Relaxed point defects in KBiO3 (R-3)

Each is one defect in a periodic cell, named by the atoms that it adds and removes. Nearby atoms may have rearranged, and its site needn't be the most stable one. Unless it was free, the lattice is the bulk crystal's, which may come from another functional.

O in place of one K atom (Bi12K11O37, charge +4, atomic moments summing to 0.8 μB), loosely relaxed in r2SCAN:
60
Lattice="-2.8469 -8.2183 6.0906 -8.5407 1.6437 6.0906 -8.5407 -1.6437 -6.0906" pbc="T T T"
O -10.451 -1.269 -4.279
Bi -8.699 -1.479 -3.156
O -9.15 -3.322 -2.098
O -9.672 -6.405 -1.924
O -7.054 -1.223 -1.865
O -12.683 -1.279 -1.735
K -5.808 -3.096 -0.555
K -11.143 -3.043 -0.45
K -11.434 -6.455 0.388
K -14.331 -1.749 0.562
K -2.849 -1.715 0.565
O -8.155 -2.315 1.113
O -15.87 -4.5 1.632
O -10.326 -8.473 1.727
O -7.446 -3.391 1.709
O -13.694 -6.651 1.8
O -7.998 -6.605 1.771
O -4.618 -4.558 1.797
O -10.27 -4.459 1.766
O -13.226 0.335 1.848
O -12.956 -3.599 1.862
O -5.1 -1.675 1.854
O -16.694 -1.63 1.869
O -7.706 -0.117 1.906
O -8.457 -1.294 2.183
Bi -14.249 -4.971 2.905
Bi -2.839 -4.959 2.897
Bi -8.566 -4.941 2.909
Bi -17.063 -3.457 3.019
Bi -5.711 -0.054 3.04
Bi -14.397 -8.192 3.13
Bi -8.716 -8.155 3.084
Bi -11.569 0.234 3.088
Bi -5.517 -3.237 3.192
Bi -11.421 -3.555 3.276
O -11.871 -1.633 3.946
O -6.819 -4.635 4.041
O -15.297 -3.585 4.146
O -14.981 -6.482 4.194
O -9.256 -6.45 4.197
O -3.74 -3.513 4.206
O -12.717 -8.636 4.311
O -3.565 -6.435 4.261
O -12.589 -4.847 4.32
O -9.599 -3.611 4.26
O -6.243 -1.652 4.344
O -7.037 -8.516 4.361
O -9.922 0.448 4.402
K -8.582 -1.563 5.519
K -17.159 -6.688 5.612
K -11.39 -6.953 5.719
K -5.821 -6.549 5.671
K -14.254 -4.936 6.489
K -8.63 -4.861 6.53
O -10.147 -2.139 7.76
O -13.139 -6.933 7.928
O -7.578 -6.862 7.939
O -10.884 -5.123 7.911
Bi -11.566 -6.504 9.33
O -9.817 -7.013 10.306
